Relaxed structures: Ti4AlC3

The amount of Hf in Ti4AlC3 was varied, by putting it in place of one Ti atom (3-fold site) in cells of 48 and 16 atoms. In each cell the atoms and the lattice relaxed.

Ti4AlC3 (P63/mmc), relaxed in r2SCAN+SOC:
{"group": "P6_3/mmc", "cell": {"a": 3.073, "c": 23.573}, "sites": [["Al", "2c", "1/3", "2/3", 0.25], ["C", "2a", 0, 0, 0], ["C", "4f", "1/3", "2/3", 0.6081], ["Ti", "4e", 0, 0, 0.153], ["Ti", "4f", "1/3", "2/3", 0.0509]]}

Ti4AlC3 (P63/mmc), relaxed in HISS:
{"group": "P6_3/mmc", "cell": {"a": 3.047, "c": 23.4}, "sites": [["Al", "2c", "1/3", "2/3", 0.25], ["C", "2a", 0, 0, 0], ["C", "4f", "1/3", "2/3", 0.6081], ["Ti", "4e", 0, 0, 0.1528], ["Ti", "4f", "1/3", "2/3", 0.0507]]}

Hf substituting for Ti (3-fold site) in Ti4AlC3 (P63/mmc), 4.17% Hf, relaxed in r2SCAN:
{"group": "P31m", "cell": {"a": 5.34, "c": 23.612}, "sites": [["Al", "3c", 0, 0.3601, 0.2518], ["Al", "3c", 0, 0.6667, 0.7498], ["C", "1a", 0, 0, 0.5006], ["C", "1a", 0, 0, 0.9989], ["C", "2b", "1/3", "2/3", 0.5007], ["C", "2b", "1/3", "2/3", 0.9987], ["C", "3c", 0, 0.3333, 0.6084], ["C", "3c", 0, 0.3333, 0.8911], ["C", "3c", 0, 0.6613, 0.1063], ["C", "3c", 0, 0.6682, 0.3928], ["Hf", "1a", 0, 0, 0.1577], ["Ti", "1a", 0, 0, 0.3467], ["Ti", "1a", 0, 0, 0.6531], ["Ti", "1a", 0, 0, 0.8465], ["Ti", "2b", "1/3", "2/3", 0.1513], ["Ti", "2b", "1/3", "2/3", 0.349], ["Ti", "2b", "1/3", "2/3", 0.6531], ["Ti", "2b", "1/3", "2/3", 0.8464], ["Ti", "3c", 0, 0.3328, 0.45], ["Ti", "3c", 0, 0.3332, 0.0497], ["Ti", "3c", 0, 0.6664, 0.9482], ["Ti", "3c", 0, 0.6666, 0.5514]]}

Hf substituting for Ti (3-fold site) in Ti4AlC3 (P63/mmc), 4.17% Hf, relaxed in PBEsol:
{"group": "P31m", "cell": {"a": 5.306, "c": 23.432}, "sites": [["Al", "3c", 0, 0.3579, 0.2519], ["Al", "3c", 0, 0.6666, 0.7497], ["C", "1a", 0, 0, 0.5007], ["C", "1a", 0, 0, 0.9988], ["C", "2b", "1/3", "2/3", 0.5007], ["C", "2b", "1/3", "2/3", 0.9986], ["C", "3c", 0, 0.3333, 0.8914], ["C", "3c", 0, 0.3333, 0.6081], ["C", "3c", 0, 0.6611, 0.1058], ["C", "3c", 0, 0.6681, 0.3933], ["Hf", "1a", 0, 0, 0.1573], ["Ti", "1a", 0, 0, 0.3471], ["Ti", "1a", 0, 0, 0.653], ["Ti", "1a", 0, 0, 0.8466], ["Ti", "2b", "1/3", "2/3", 0.1511], ["Ti", "2b", "1/3", "2/3", 0.3492], ["Ti", "2b", "1/3", "2/3", 0.653], ["Ti", "2b", "1/3", "2/3", 0.8465], ["Ti", "3c", 0, 0.3329, 0.4501], ["Ti", "3c", 0, 0.333, 0.0495], ["Ti", "3c", 0, 0.6664, 0.9481], ["Ti", "3c", 0, 0.6666, 0.5514]]}

Hf substituting for Ti (3-fold site) in Ti4AlC3 (P63/mmc), 4.17% Hf, relaxed in r2SCAN+SOC:
{"group": "P31m", "cell": {"a": 5.34, "c": 23.612}, "sites": [["Al", "3c", 0, 0.3595, 0.2518], ["Al", "3c", 0, 0.6667, 0.7498], ["C", "1a", 0, 0, 0.5006], ["C", "1a", 0, 0, 0.999], ["C", "2b", "1/3", "2/3", 0.5006], ["C", "2b", "1/3", "2/3", 0.9988], ["C", "3c", 0, 0.3333, 0.6084], ["C", "3c", 0, 0.3333, 0.8911], ["C", "3c", 0, 0.6614, 0.1063], ["C", "3c", 0, 0.6682, 0.3928], ["Hf", "1a", 0, 0, 0.1577], ["Ti", "1a", 0, 0, 0.3467], ["Ti", "1a", 0, 0, 0.6531], ["Ti", "1a", 0, 0, 0.8465], ["Ti", "2b", "1/3", "2/3", 0.1513], ["Ti", "2b", "1/3", "2/3", 0.349], ["Ti", "2b", "1/3", "2/3", 0.6531], ["Ti", "2b", "1/3", "2/3", 0.8464], ["Ti", "3c", 0, 0.3328, 0.45], ["Ti", "3c", 0, 0.3332, 0.0497], ["Ti", "3c", 0, 0.6664, 0.9482], ["Ti", "3c", 0, 0.6666, 0.5514]]}

Hf substituting for Ti (3-fold site) in Ti4AlC3 (P63/mmc), 4.17% Hf, relaxed in HSE06:
{"group": "P31m", "cell": {"a": 5.316, "c": 23.511}, "sites": [["Al", "3c", 0, 0.3582, 0.252], ["Al", "3c", 0, 0.6667, 0.7497], ["C", "1a", 0, 0, 0.5007], ["C", "1a", 0, 0, 0.9988], ["C", "2b", "1/3", "2/3", 0.5007], ["C", "2b", "1/3", "2/3", 0.9986], ["C", "3c", 0, 0.3333, 0.6084], ["C", "3c", 0, 0.3333, 0.8911], ["C", "3c", 0, 0.6599, 0.1059], ["C", "3c", 0, 0.6682, 0.393], ["Hf", "1a", 0, 0, 0.1576], ["Ti", "1a", 0, 0, 0.3473], ["Ti", "1a", 0, 0, 0.6529], ["Ti", "1a", 0, 0, 0.8466], ["Ti", "2b", "1/3", "2/3", 0.1509], ["Ti", "2b", "1/3", "2/3", 0.3493], ["Ti", "2b", "1/3", "2/3", 0.6529], ["Ti", "2b", "1/3", "2/3", 0.8466], ["Ti", "3c", 0, 0.3329, 0.4502], ["Ti", "3c", 0, 0.333, 0.0494], ["Ti", "3c", 0, 0.6663, 0.9482], ["Ti", "3c", 0, 0.6666, 0.5513]]}

Hf substituting for Ti (3-fold site) in Ti4AlC3 (P63/mmc), 12.5% Hf, relaxed in r2SCAN:
16
Lattice="3.1027 0 0 -1.5514 2.687 0 0 0 23.7316" pbc="T T T"
Ti 0 1.791 1.118
C 1.551 0.896 2.425
Hf 0 0 3.651
Al 0 1.791 6.056
Ti 0 0 8.331
C 1.551 0.896 9.374
Ti 0 1.791 10.724
C 0 0 11.915
Ti 1.551 0.896 13.109
C 0 1.791 14.454
Ti 0 0 15.502
Al 1.551 0.896 17.782
Ti 0 0 20.064
C 0 1.791 21.109
Ti 1.551 0.896 22.461
C 0 0 23.642

Hf substituting for Ti (3-fold site) in Ti4AlC3 (P63/mmc), 12.5% Hf, relaxed in PBEsol:
16
Lattice="3.0829 0 0 -1.5415 2.6699 0 0 0 23.5554" pbc="T T T"
Ti 0 1.78 1.102
C 1.541 0.89 2.391
Hf 0 0 3.617
Al 0 1.78 6.018
Ti 0 0 8.281
C 1.541 0.89 9.319
Ti 0 1.78 10.65
C 0 0 11.831
Ti 1.541 0.89 13.014
C 0 1.78 14.34
Ti 0 0 15.383
Al 1.541 0.89 17.65
Ti 0 0 19.917
C 0 1.78 20.957
Ti 1.541 0.89 22.29
C 0 0 23.463

Hf substituting for Ti (3-fold site) in Ti4AlC3 (P63/mmc), 12.5% Hf, relaxed in r2SCAN+SOC:
16
Lattice="3.1021 0 0 -1.5511 2.6865 0 0 0 23.7289" pbc="T T T"
Ti 0 1.791 1.119
C 1.551 0.896 2.428
Hf 0 0 3.652
Al 0 1.791 6.053
Ti 0 0 8.329
C 1.551 0.896 9.372
Ti 0 1.791 10.722
C 0 0 11.913
Ti 1.551 0.896 13.107
C 0 1.791 14.452
Ti 0 0 15.5
Al 1.551 0.896 17.78
Ti 0 0 20.062
C 0 1.791 21.107
Ti 1.551 0.896 22.459
C 0 0 23.642

Hf substituting for Ti (3-fold site) in Ti4AlC3 (P63/mmc), 12.5% Hf, relaxed in HSE06:
16
Lattice="3.0903 0 0 -1.5452 2.6763 0 0 0 23.6335" pbc="T T T"
Ti 0 1.784 1.108
C 1.545 0.892 2.395
Hf 0 0 3.631
Al 0 1.784 6.041
Ti 0 0 8.309
C 1.545 0.892 9.343
Ti 0 1.784 10.689
C 0 0 11.871
Ti 1.545 0.892 13.056
C 0 1.784 14.396
Ti 0 0 15.436
Al 1.545 0.892 17.707
Ti 0 0 19.981
C 0 1.784 21.017
Ti 1.545 0.892 22.368
C 0 0 23.536

Hf substituting for Ti (3-fold site) in Ti4AlC3 (P63/mmc), 12.5% Hf, relaxed in HISS:
16
Lattice="3.0789 0 0 -1.5394 2.6664 0 0 0 23.5774" pbc="T T T"
Ti 0 1.778 1.109
C 1.539 0.889 2.388
Hf 0 0 3.625
Al 0 1.778 6.025
Ti 0 0 8.288
C 1.539 0.889 9.319
Ti 0 1.778 10.663
C 0 0 11.841
Ti 1.539 0.889 13.024
C 0 1.778 14.362
Ti 0 0 15.4
Al 1.539 0.889 17.665
Ti 0 0 19.934
C 0 1.778 20.965
Ti 1.539 0.889 22.319
C 0 0 23.479
